Relaxed point defects in Cd5Sn3Ge2N10 (Pna21)

Each is one defect in a periodic cell, named by the atoms that it adds and removes. Nearby atoms may have rearranged, and its site needn't be the most stable one. Unless it was free, the lattice is the bulk crystal's, which may come from another functional.

N in place of one Cd atom (Cd39Ge16N81Sn24, charge +3), loosely relaxed in r2SCAN:
160
Lattice="0 7.0537 -5.6118 0 7.0537 5.6118 29.4611 0 0" pbc="T T T"
N 6.217 7.81 -3.801
N 12.14 7.848 -3.762
N 0.391 7.845 -3.582
N 18.064 7.733 -3.468
N 23.888 7.71 -3.546
N 0.744 4.498 -3.394
N 6.622 4.516 -3.417
N 3.491 5.93 -3.4
N 9.298 5.956 -3.431
N 27.101 6.021 -3.391
N 24.04 4.597 -3.348
N 18.229 4.652 -3.266
N 15.527 6.111 -3.329
N 21.353 6.057 -3.335
Sn 11.238 6.231 -2.954
Ge 8.391 4.401 -2.851
Sn 5.469 6.146 -2.862
Cd 2.52 7.936 -2.863
Cd 8.253 7.976 -2.859
Cd 5.459 9.71 -2.862
Ge 2.538 4.4 -2.843
Sn 14.528 4.432 -2.761
Sn 20.236 4.429 -2.76
Sn 26.02 4.377 -2.809
Sn 29.065 6.127 -2.817
Ge 23.151 6.163 -2.792
Cd 14.206 7.885 -2.767
Cd 20.243 7.921 -2.754
Cd 26.043 7.928 -2.814
Cd 17.249 9.727 -2.77
Cd 23.027 9.678 -2.805
Cd 28.945 9.74 -2.834
Ge 17.318 6.203 -2.718
Cd 11.263 9.7 -2.743
N 2.604 4.295 -0.968
N 8.524 4.298 -0.991
N 2.601 11.348 -0.968
N 8.519 11.333 -1.008
N 11.478 6.308 -0.906
N 23.238 6.283 -0.925
N 26.128 4.168 -0.753
N 17.295 6.309 -0.845
N 29.063 6.25 -0.773
N 5.569 6.386 -0.809
N 26.128 11.221 -0.753
N 20.3 4.189 -0.708
N 14.308 4.339 -0.747
N 20.288 11.241 -0.709
N 2.352 1.02 -0.61
N 8.113 0.992 -0.614
N 25.966 1.11 -0.552
N 5.414 2.442 -0.596
N 11.247 2.442 -0.622
N 28.707 2.547 -0.578
N 8.106 8.048 -0.597
N 2.35 8.072 -0.61
N 25.961 8.164 -0.552
N 11.214 9.343 -0.575
N 5.408 9.493 -0.6
N 28.705 9.599 -0.578
N 14.005 1.014 -0.499
N 20.137 1.08 -0.516
N 22.832 2.517 -0.533
N 13.989 8.01 -0.527
N 20.105 8.145 -0.497
N 17.017 9.616 -0.51
N 22.82 9.567 -0.534
N 17.077 2.525 -0.444
N 13.998 11.414 -0.372
Ge 6.313 0.879 -0.056
Sn 9.234 2.627 -0.052
Cd 6.426 4.422 -0.074
Cd 3.42 6.171 -0.051
Cd 9.262 6.197 -0.081
Ge 6.309 7.934 -0.057
Ge 12.166 7.869 -0.056
Sn 9.275 9.679 -0.071
Cd 6.435 11.464 -0.078
Cd 3.422 13.224 -0.053
Cd 9.241 13.213 -0.083
Sn 0.391 0.916 -0.014
Ge 12.201 0.928 -0.017
Sn 23.99 0.892 0.01
Ge 21.054 2.64 0.034
Ge 26.917 2.645 -0.004
Sn 3.435 2.666 -0.039
Cd 0.516 4.356 -0.038
Cd 12.17 4.399 -0.014
Cd 23.988 4.384 0
Cd 21.183 6.165 0.018
Cd 26.94 6.16 -0.03
Sn 23.985 7.946 0.01
Sn 0.39 7.969 -0.013
Sn 3.434 9.719 -0.041
Ge 21.042 9.696 0.039
Ge 26.916 9.696 -0.003
Cd 0.515 11.409 -0.037
Cd 23.988 11.431 0.002
Cd 21.194 13.211 0.012
Cd 26.941 13.213 -0.031
Sn 18.194 0.876 0.089
Sn 15.117 2.653 0.108
Cd 18.19 4.441 0.059
Cd 15.236 6.192 0.108
Sn 18.142 7.948 0.062
Cd 18.186 11.472 0.081
Cd 15.326 13.407 0.063
Sn 15.104 9.566 0.167
N 12.866 11.719 0.276
N 12.754 11.759 1.542
N 12.144 7.735 1.827
N 6.194 7.815 1.81
N 20.93 2.758 1.9
N 26.853 2.751 1.87
N 20.923 9.807 1.905
N 26.853 9.804 1.87
N 3.321 2.876 2.014
N 9.173 2.865 1.994
N 0.389 7.845 2.03
N 3.32 9.931 2.013
N 9.168 9.931 1.992
N 18.008 7.702 2.116
N 23.886 7.708 2.065
N 15.073 2.776 2.181
N 0.742 4.496 2.216
N 6.615 4.517 2.191
N 12.322 4.524 2.235
N 3.486 5.93 2.213
N 9.305 5.971 2.191
N 27.1 6.021 2.221
N 15.178 9.701 2.185
N 24.04 4.599 2.263
N 18.22 4.654 2.323
N 21.347 6.052 2.282
N 15.432 6.03 2.416
Ge 8.396 4.405 2.74
Cd 2.519 7.937 2.748
Cd 8.239 7.939 2.725
Cd 11.18 9.499 2.741
Ge 2.536 4.399 2.77
Sn 20.218 4.425 2.848
Sn 26.019 4.378 2.803
Sn 5.464 6.144 2.752
Sn 29.065 6.127 2.794
Sn 11.242 6.16 2.822
Ge 23.148 6.162 2.819
Cd 20.214 7.906 2.834
Cd 26.041 7.927 2.797
Cd 5.454 9.712 2.752
Cd 23.024 9.674 2.807
Cd 28.945 9.74 2.777
Sn 14.208 4.457 2.935
Ge 17.269 6.168 2.89
Cd 14.159 7.855 2.877
Cd 17.34 9.686 2.918
N 23.249 6.279 4.686
N 17.341 6.292 4.762
N 29.064 6.251 4.838
N 5.574 6.386 4.805
N 11.354 6.523 4.836

N in place of one Cd atom (Cd39Ge16N81Sn24, charge -1), loosely relaxed in r2SCAN:
160
Lattice="0 7.0537 -5.6118 0 7.0537 5.6118 29.4611 0 0" pbc="T T T"
N 12.134 7.903 -3.752
N 6.246 7.86 -3.733
N 18.062 7.662 -3.542
N 23.904 7.677 -3.538
N 0.4 7.852 -3.52
N 6.648 4.556 -3.357
N 18.228 4.605 -3.358
N 0.762 4.509 -3.326
N 24.059 4.575 -3.333
N 3.516 5.951 -3.327
N 9.322 6.049 -3.322
N 15.473 6.037 -3.334
N 21.362 6.013 -3.34
N 27.12 6.01 -3.34
Sn 11.386 6.164 -2.945
Ge 2.558 4.422 -2.773
Sn 20.195 4.387 -2.797
Sn 26.026 4.369 -2.773
Ge 8.45 4.469 -2.799
Sn 14.132 4.469 -2.819
Ge 17.26 6.131 -2.797
Ge 23.143 6.132 -2.789
Sn 29.08 6.134 -2.756
Sn 5.512 6.192 -2.8
Cd 14.253 7.876 -2.809
Cd 20.186 7.878 -2.794
Cd 26.04 7.917 -2.782
Cd 2.535 7.951 -2.795
Cd 8.356 8.032 -2.778
Cd 23.01 9.649 -2.805
Cd 17.218 9.651 -2.789
Cd 28.952 9.748 -2.776
Cd 5.499 9.751 -2.798
Cd 11.397 9.78 -2.698
N 8.523 11.366 -0.952
N 2.607 4.317 -0.897
N 8.526 4.331 -0.933
N 17.386 6.235 -0.926
N 23.26 6.256 -0.923
N 2.606 11.373 -0.897
N 14.408 4.29 -0.767
N 11.457 6.251 -0.842
N 14.426 11.392 -0.793
N 11.255 2.373 -0.707
N 20.318 4.149 -0.741
N 26.14 4.16 -0.717
N 29.071 6.258 -0.714
N 5.563 6.425 -0.741
N 20.297 11.203 -0.737
N 26.138 11.215 -0.717
N 13.996 0.942 -0.591
N 8.113 1.065 -0.574
N 17.115 2.45 -0.586
N 13.983 7.981 -0.567
N 11.14 9.194 -0.636
N 2.357 1.043 -0.54
N 20.164 1.039 -0.531
N 25.975 1.101 -0.517
N 5.414 2.486 -0.529
N 22.851 2.492 -0.534
N 28.715 2.549 -0.519
N 2.348 8.097 -0.54
N 8.093 8.103 -0.515
N 20.144 8.1 -0.53
N 25.972 8.157 -0.517
N 5.397 9.522 -0.536
N 17.037 9.491 -0.539
N 22.842 9.547 -0.539
N 28.712 9.604 -0.519
N 11.635 12.107 -0.279
Cd 12.285 4.344 -0.052
Cd 9.327 6.254 -0.067
Ge 12.184 7.815 -0.064
Sn 18.179 0.813 0.014
Sn 0.397 0.923 0.049
Ge 6.336 0.934 0.009
Ge 12.238 0.943 0.012
Sn 23.987 0.864 0.018
Sn 15.149 2.574 -0.017
Ge 21.053 2.601 0.013
Ge 26.92 2.638 0.035
Sn 3.447 2.689 0.029
Sn 9.314 2.672 -0.028
Cd 0.521 4.363 0.029
Cd 18.142 4.356 0.005
Cd 23.98 4.358 0.017
Cd 6.478 4.463 -0.007
Cd 21.159 6.126 -0.004
Cd 3.436 6.195 0.022
Cd 15.264 6.189 -0.039
Cd 26.943 6.153 0.016
Sn 18.153 7.879 0.019
Sn 23.983 7.923 0.017
Ge 6.322 7.97 0.014
Sn 3.437 9.741 0.029
Sn 9.318 9.719 -0.005
Sn 15.032 9.675 0.014
Ge 21.044 9.659 0.012
Ge 26.919 9.693 0.035
Cd 0.521 11.418 0.03
Cd 18.096 11.399 -0.012
Cd 23.978 11.409 0.018
Cd 6.46 11.476 -0.015
Cd 3.446 13.249 0.019
Cd 15.231 13.221 0.032
Cd 21.162 13.169 0
Cd 26.947 13.206 0.015
Cd 9.125 13.28 0.033
Sn 0.39 7.976 0.05
N 11.575 11.843 0.92
N 12.14 7.789 1.834
N 20.954 2.724 1.881
N 26.862 2.742 1.91
N 6.211 7.859 1.885
N 20.962 9.784 1.879
N 26.864 9.797 1.91
N 15.133 2.704 2.02
N 9.221 2.918 2.03
N 3.333 2.894 2.086
N 18.07 7.682 2.076
N 23.903 7.678 2.073
N 0.399 7.852 2.092
N 15.051 9.807 2.061
N 3.331 9.95 2.085
N 9.225 9.987 2.058
N 12.424 4.559 2.173
N 9.336 6.014 2.249
N 15.512 6.061 2.216
N 0.759 4.506 2.285
N 6.64 4.558 2.259
N 18.229 4.605 2.268
N 24.057 4.574 2.278
N 3.51 5.95 2.29
N 21.362 6.014 2.269
N 27.119 6.009 2.273
Cd 11.455 9.798 2.555
Ge 2.555 4.419 2.839
Ge 8.445 4.445 2.788
Sn 14.377 4.428 2.823
Sn 20.2 4.388 2.818
Sn 26.024 4.369 2.838
Ge 23.142 6.132 2.821
Sn 5.502 6.187 2.824
Sn 11.325 6.165 2.757
Ge 17.281 6.153 2.817
Cd 14.243 7.854 2.757
Cd 20.192 7.887 2.813
Cd 26.04 7.917 2.828
Cd 2.535 7.953 2.815
Cd 8.339 8.01 2.757
Cd 17.165 9.686 2.768
Cd 23.013 9.652 2.809
Cd 28.954 9.75 2.836
Cd 5.497 9.76 2.82
Sn 29.079 6.133 2.856
N 17.362 6.248 4.69
N 23.261 6.253 4.688
N 29.074 6.26 4.898
N 5.588 6.428 4.881
N 11.384 6.411 4.881

N in place of one Cd atom (Cd39Ge16N81Sn24, charge +2, atomic moments summing to 0.7 μB), loosely relaxed in r2SCAN:
160
Lattice="0 7.0537 -5.6118 0 7.0537 5.6118 29.4611 0 0" pbc="T T T"
N 6.228 7.806 -3.802
N 12.147 7.851 -3.741
N 0.382 7.845 -3.596
N 18.068 7.733 -3.46
N 23.881 7.71 -3.548
N 0.746 4.495 -3.404
N 6.628 4.517 -3.42
N 3.492 5.931 -3.408
N 9.316 5.952 -3.428
N 27.1 6.018 -3.401
N 24.038 4.597 -3.349
N 18.231 4.652 -3.26
N 15.535 6.109 -3.312
N 21.352 6.052 -3.334
Sn 11.26 6.21 -2.952
Ge 2.534 4.399 -2.851
Ge 8.39 4.402 -2.851
Sn 5.461 6.145 -2.865
Cd 2.499 7.938 -2.873
Cd 8.249 7.974 -2.856
Cd 5.44 9.704 -2.867
Sn 14.538 4.425 -2.76
Sn 20.244 4.425 -2.757
Sn 26.024 4.377 -2.816
Sn 29.066 6.125 -2.83
Ge 23.155 6.161 -2.794
Cd 26.05 7.924 -2.821
Cd 17.262 9.722 -2.759
Cd 23.041 9.681 -2.804
Cd 28.937 9.739 -2.844
Ge 17.327 6.204 -2.709
Cd 14.224 7.882 -2.749
Cd 20.26 7.917 -2.749
Cd 11.257 9.694 -2.728
N 2.611 4.296 -0.978
N 8.526 4.3 -0.991
N 2.609 11.349 -0.977
N 8.523 11.332 -1.007
N 11.482 6.3 -0.897
N 23.231 6.284 -0.927
N 26.122 4.167 -0.762
N 29.064 6.248 -0.788
N 17.299 6.309 -0.835
N 5.571 6.386 -0.813
N 26.12 11.22 -0.762
N 20.297 4.183 -0.706
N 14.312 4.335 -0.743
N 20.283 11.235 -0.706
N 2.345 1.019 -0.62
N 8.111 1.001 -0.618
N 25.961 1.108 -0.56
N 5.409 2.441 -0.599
N 11.243 2.437 -0.62
N 28.699 2.546 -0.586
N 2.341 8.073 -0.62
N 8.104 8.051 -0.597
N 25.956 8.162 -0.559
N 11.211 9.336 -0.565
N 5.403 9.489 -0.605
N 28.697 9.6 -0.587
N 14.012 1.016 -0.483
N 20.141 1.077 -0.512
N 22.831 2.516 -0.533
N 13.993 8.01 -0.513
N 20.107 8.14 -0.494
N 17.017 9.609 -0.501
N 22.817 9.566 -0.533
N 17.083 2.52 -0.436
N 14.033 11.418 -0.352
Ge 6.302 0.882 -0.058
Cd 6.404 4.421 -0.075
Cd 3.398 6.175 -0.057
Cd 9.251 6.202 -0.092
Ge 6.299 7.933 -0.06
Ge 12.169 7.87 -0.055
Sn 9.272 9.677 -0.068
Cd 6.41 11.455 -0.081
Cd 3.402 13.227 -0.059
Cd 9.175 13.215 -0.064
Sn 0.378 0.916 -0.026
Sn 23.994 0.891 0.008
Ge 12.224 0.964 0.019
Sn 9.223 2.632 -0.047
Ge 21.062 2.638 0.038
Ge 26.911 2.645 -0.013
Sn 3.42 2.664 -0.048
Cd 0.507 4.355 -0.046
Cd 12.187 4.397 -0.002
Cd 23.998 4.384 -0.002
Cd 21.193 6.16 0.022
Cd 26.945 6.157 -0.041
Sn 23.989 7.945 0.008
Sn 0.375 7.97 -0.026
Sn 3.419 9.715 -0.049
Ge 21.049 9.691 0.041
Ge 26.91 9.699 -0.013
Cd 0.507 11.408 -0.046
Cd 23.997 11.432 -0.001
Cd 21.204 13.204 0.015
Cd 26.946 13.21 -0.041
Sn 18.207 0.875 0.098
Sn 15.132 2.66 0.121
Cd 18.201 4.441 0.068
Cd 15.246 6.189 0.116
Sn 18.153 7.945 0.072
Cd 18.193 11.469 0.089
Cd 15.344 13.407 0.084
Sn 15.109 9.57 0.184
N 12.875 11.768 0.275
N 12.787 11.797 1.565
N 12.151 7.733 1.832
N 6.198 7.812 1.808
N 26.839 2.749 1.86
N 20.926 2.755 1.902
N 20.918 9.802 1.906
N 26.839 9.802 1.86
N 3.322 2.876 2.005
N 9.18 2.871 1.998
N 0.38 7.845 2.015
N 3.322 9.932 2.004
N 9.176 9.934 1.995
N 18.013 7.696 2.124
N 23.877 7.708 2.062
N 15.074 2.776 2.193
N 0.745 4.494 2.208
N 6.614 4.516 2.191
N 3.486 5.931 2.207
N 9.298 5.973 2.189
N 27.1 6.019 2.212
N 15.186 9.689 2.203
N 12.333 4.516 2.259
N 18.219 4.65 2.332
N 24.038 4.599 2.261
N 21.345 6.046 2.282
N 15.436 6.025 2.423
Ge 8.385 4.405 2.743
Sn 5.454 6.143 2.75
Cd 2.498 7.94 2.738
Cd 8.226 7.948 2.724
Cd 11.183 9.501 2.737
Cd 5.437 9.711 2.749
Ge 2.532 4.397 2.762
Sn 26.023 4.379 2.796
Sn 11.236 6.149 2.777
Sn 29.067 6.125 2.782
Ge 23.151 6.16 2.818
Cd 20.229 7.901 2.841
Cd 26.048 7.923 2.79
Cd 23.038 9.676 2.808
Cd 28.937 9.74 2.768
Sn 20.224 4.421 2.852
Ge 17.277 6.166 2.897
Cd 14.173 7.846 2.888
Cd 17.357 9.682 2.925
Sn 14.222 4.455 2.97
N 23.242 6.281 4.684
N 29.065 6.249 4.824
N 17.344 6.293 4.771
N 5.581 6.385 4.803
N 11.289 6.62 4.805

N in place of one Ge atom (Cd40Ge15N81Sn24, charge -1), loosely relaxed in r2SCAN:
160
Lattice="0 7.0537 -5.6118 0 7.0537 5.6118 29.4611 0 0" pbc="T T T"
N 11.987 7.617 -4.083
N 6.202 7.86 -3.733
N 18.066 7.672 -3.59
N 23.904 7.675 -3.553
N 0.384 7.858 -3.53
N 12.405 4.469 -3.416
N 6.564 4.561 -3.394
N 18.243 4.615 -3.376
N 15.494 6.027 -3.364
N 21.368 6.016 -3.365
N 27.11 6.013 -3.353
N 0.741 4.511 -3.337
N 24.055 4.571 -3.347
N 3.474 5.964 -3.332
N 9.261 5.989 -3.333
Cd 11.34 9.673 -3.073
Cd 14.206 7.844 -2.96
Cd 17.221 9.668 -2.895
Ge 2.536 4.426 -2.781
Ge 8.343 4.442 -2.802
Sn 14.358 4.39 -2.81
Sn 20.213 4.388 -2.817
Sn 26.022 4.371 -2.784
Sn 11.26 6.061 -2.841
Ge 23.147 6.131 -2.804
Sn 29.068 6.139 -2.765
Sn 5.462 6.197 -2.797
Ge 17.288 6.152 -2.827
Cd 20.194 7.881 -2.835
Cd 26.038 7.92 -2.796
Cd 2.516 7.968 -2.801
Cd 8.301 7.996 -2.795
Cd 23.019 9.646 -2.818
Cd 5.494 9.765 -2.805
Cd 28.946 9.756 -2.787
N 17.369 6.272 -0.958
N 2.594 4.323 -0.906
N 8.326 4.397 -0.938
N 23.267 6.254 -0.938
N 2.6 11.376 -0.905
N 8.533 11.402 -0.916
N 20.343 4.158 -0.766
N 14.358 4.303 -0.767
N 11.382 6.434 -0.81
N 20.33 11.198 -0.76
N 14.377 11.346 -0.783
N 26.133 4.165 -0.729
N 29.067 6.268 -0.724
N 5.522 6.468 -0.748
N 13.96 8.01 -0.674
N 11.22 9.447 -0.703
N 26.13 11.219 -0.729
N 14.217 0.857 -0.629
N 2.334 1.043 -0.551
N 20.167 1.049 -0.556
N 8.08 1.066 -0.55
N 17.147 2.527 -0.576
N 22.857 2.489 -0.553
N 20.167 8.099 -0.568
N 17.105 9.523 -0.635
N 22.857 9.539 -0.553
N 25.971 1.103 -0.533
N 5.376 2.481 -0.533
N 28.705 2.556 -0.532
N 11.112 2.708 -0.511
N 2.337 8.11 -0.55
N 8.105 8.091 -0.528
N 25.975 8.157 -0.532
N 5.4 9.539 -0.545
N 28.705 9.613 -0.532
N 11.461 13.513 -0.401
Sn 15.122 2.538 -0.057
Cd 15.253 6.207 -0.062
Ge 12.176 7.942 -0.069
Sn 15.139 9.613 -0.053
Sn 18.171 0.847 -0.037
Sn 0.378 0.927 0.04
Ge 6.302 0.936 0.011
Sn 23.987 0.863 0.005
Ge 21.061 2.605 -0.009
Ge 26.912 2.641 0.023
Sn 3.415 2.688 0.024
Sn 9.195 2.759 -0.026
Cd 0.508 4.37 0.019
Cd 18.173 4.405 -0.028
Cd 23.978 4.355 0.004
Cd 6.347 4.489 0.028
Cd 12.236 4.476 0.012
Cd 21.175 6.128 -0.019
Cd 3.404 6.207 0.018
Cd 9.276 6.206 0.006
Cd 26.941 6.154 0.004
Sn 18.184 7.896 -0.026
Sn 23.993 7.916 0.006
Sn 0.382 7.988 0.041
Ge 6.317 7.987 0.009
Sn 3.435 9.747 0.021
Sn 9.281 9.719 -0.007
Ge 21.064 9.653 -0.009
Ge 26.913 9.698 0.023
Cd 12.276 11.329 -0.02
Cd 0.515 11.423 0.02
Cd 18.162 11.416 -0.024
Cd 23.975 11.408 0.006
Cd 6.432 11.503 -0.031
Cd 15.317 13.224 -0.026
Cd 21.16 13.18 -0.023
Cd 26.936 13.207 0.004
Cd 3.42 13.253 0.018
Cd 9.132 13.302 0.06
N 11.949 0.447 0.192
N 12.143 7.876 1.828
N 20.965 2.725 1.858
N 26.857 2.744 1.898
N 6.201 7.866 1.877
N 20.962 9.778 1.857
N 26.854 9.798 1.897
N 15.081 2.709 2.006
N 18.091 7.679 2.025
N 15.16 9.757 1.981
N 9.145 9.975 2.045
N 3.327 2.904 2.079
N 9.121 2.909 2.062
N 23.903 7.675 2.06
N 0.386 7.856 2.082
N 3.31 9.955 2.075
N 18.252 4.607 2.228
N 15.532 6.046 2.18
N 21.369 6.011 2.25
N 0.752 4.513 2.274
N 6.64 4.588 2.286
N 12.383 4.618 2.327
N 24.057 4.571 2.265
N 3.494 5.958 2.281
N 9.376 6.035 2.323
N 27.112 6.012 2.257
Ge 2.546 4.425 2.833
Sn 20.214 4.385 2.8
Sn 26.023 4.37 2.827
Ge 8.444 4.469 2.832
Sn 14.376 4.451 2.791
Ge 23.148 6.129 2.809
Sn 29.07 6.137 2.846
Sn 5.479 6.204 2.825
Ge 17.306 6.15 2.772
Cd 14.25 7.882 2.818
Cd 20.21 7.879 2.795
Cd 26.038 7.919 2.816
Cd 2.519 7.963 2.808
Cd 8.304 8.009 2.789
Cd 23.018 9.647 2.795
Cd 17.246 9.657 2.784
Cd 5.466 9.756 2.821
Cd 28.944 9.754 2.825
Sn 11.358 6.303 2.897
Cd 11.316 9.66 2.949
N 17.445 6.237 4.636
N 23.26 6.252 4.675
N 29.062 6.262 4.887
N 5.552 6.439 4.876

N in place of one Sn atom (Cd40Ge16N81Sn23, charge +1), loosely relaxed in r2SCAN:
160
Lattice="0 7.0537 -5.6118 0 7.0537 5.6118 29.4611 0 0" pbc="T T T"
N 0.644 7.602 -4.126
N 6.168 7.792 -3.702
N 12.099 7.817 -3.733
N 18.063 7.71 -3.575
N 23.908 7.745 -3.587
N 0.749 4.444 -3.393
N 12.366 4.544 -3.383
N 24.075 4.645 -3.389
N 18.228 4.651 -3.382
N 15.481 6.078 -3.377
N 21.369 6.071 -3.388
N 27.122 6.103 -3.432
N 6.593 4.492 -3.325
N 3.481 5.878 -3.298
N 9.294 5.953 -3.336
Cd 28.954 9.73 -3.142
Sn 29.084 6.097 -2.94
Cd 23.035 9.726 -2.853
Ge 2.514 4.341 -2.772
Ge 8.395 4.394 -2.784
Sn 14.339 4.449 -2.807
Sn 20.211 4.447 -2.836
Sn 26.042 4.444 -2.825
Sn 11.284 6.184 -2.804
Ge 17.279 6.186 -2.824
Ge 23.153 6.199 -2.836
Cd 2.538 7.882 -2.79
Cd 8.283 7.931 -2.801
Cd 14.21 7.886 -2.823
Cd 20.211 7.937 -2.839
Cd 26.022 7.991 -2.802
Cd 5.459 9.696 -2.779
Cd 11.31 9.697 -2.805
Cd 17.249 9.704 -2.848
Sn 5.476 6.122 -2.748
N 17.344 6.298 -0.95
N 23.256 6.338 -0.97
N 2.532 4.21 -0.895
N 8.439 4.267 -0.911
N 29.102 6.357 -0.909
N 2.595 11.3 -0.868
N 8.494 11.33 -0.921
N 20.305 4.21 -0.779
N 14.325 4.324 -0.763
N 26.085 4.294 -0.755
N 20.31 11.266 -0.78
N 14.325 11.378 -0.763
N 5.523 6.361 -0.696
N 11.372 6.399 -0.748
N 28.725 9.629 -0.739
N 26.241 11.363 -0.726
N 13.954 0.973 -0.564
N 20.143 1.1 -0.574
N 25.968 1.215 -0.593
N 17.072 2.506 -0.591
N 22.837 2.561 -0.581
N 2.345 8.03 -0.574
N 13.958 8.024 -0.564
N 20.151 8.162 -0.575
N 17.073 9.562 -0.592
N 22.86 9.629 -0.58
N 8.036 1.003 -0.527
N 5.221 2.343 -0.499
N 11.199 2.402 -0.543
N 8.081 8.031 -0.532
N 25.996 8.237 -0.539
N 5.396 9.469 -0.518
N 11.214 9.455 -0.541
N 1.994 0.777 -0.432
N 28.688 2.65 -0.42
Ge 6.262 0.855 0.043
Ge 12.167 0.87 0.004
Sn 18.168 0.869 -0.019
Sn 23.99 0.944 -0.03
Sn 9.229 2.614 0.019
Sn 15.11 2.603 -0.003
Ge 21.045 2.661 -0.028
Ge 26.923 2.762 -0.021
Cd 6.369 4.348 0.006
Cd 0.408 4.421 -0.013
Cd 12.208 4.408 -0.024
Cd 18.149 4.412 -0.035
Cd 23.955 4.433 -0.016
Cd 3.379 6.102 0.042
Cd 9.242 6.162 0.006
Cd 15.253 6.219 -0.025
Cd 21.172 6.184 -0.046
Cd 26.986 6.225 -0.011
Ge 6.306 7.91 0.035
Ge 12.172 7.919 0.004
Sn 18.173 7.928 -0.02
Sn 0.368 8.029 -0.021
Sn 23.992 7.996 -0.026
Sn 3.437 9.654 0.046
Sn 9.244 9.661 0.016
Sn 15.11 9.656 -0.003
Ge 21.059 9.722 -0.03
Ge 26.956 9.781 -0.025
Cd 0.504 11.32 0
Cd 6.452 11.435 0.021
Cd 12.207 11.465 -0.026
Cd 18.153 11.466 -0.037
Cd 24.022 11.489 -0.035
Cd 9.238 13.241 0.007
Cd 21.181 13.235 -0.045
Cd 15.249 13.273 -0.024
Cd 26.998 13.415 -0.037
Sn 3.248 2.572 0.087
Cd 3.502 13.086 0.069
N 0.86 0.301 0.175
N 20.962 2.784 1.841
N 20.958 9.836 1.839
N 26.811 2.812 1.876
N 6.19 7.806 1.902
N 12.1 7.816 1.879
N 26.944 9.892 1.852
N 15.113 2.727 2.041
N 18.065 7.71 2.036
N 23.918 7.75 2.028
N 0.408 7.926 2.025
N 15.112 9.781 2.04
N 3.265 2.843 2.118
N 9.135 2.847 2.074
N 3.306 9.864 2.111
N 9.136 9.905 2.073
N 12.366 4.543 2.231
N 18.233 4.653 2.231
N 15.482 6.078 2.233
N 21.38 6.073 2.224
N 6.597 4.492 2.267
N 0.753 4.562 2.325
N 24.099 4.658 2.251
N 3.484 5.917 2.323
N 9.296 5.955 2.274
N 27.224 6.111 2.345
Ge 8.4 4.395 2.821
Sn 14.34 4.449 2.805
Sn 20.216 4.451 2.775
Sn 26.063 4.463 2.83
Sn 5.484 6.131 2.828
Sn 11.284 6.183 2.809
Ge 17.279 6.186 2.787
Ge 23.163 6.206 2.785
Cd 2.488 7.894 2.827
Cd 8.291 7.935 2.814
Cd 14.21 7.885 2.789
Cd 20.211 7.936 2.773
Cd 26.048 8.03 2.756
Cd 11.311 9.697 2.804
Cd 17.247 9.703 2.764
Cd 23.026 9.727 2.764
Ge 2.533 4.389 2.873
Sn 29.183 6.249 2.92
Cd 5.464 9.691 2.861
Cd 28.935 9.703 3.03
N 23.269 6.325 4.65
N 17.338 6.295 4.661
N 5.546 6.354 4.887
N 11.367 6.405 4.865
N 0.005 6.553 5.116
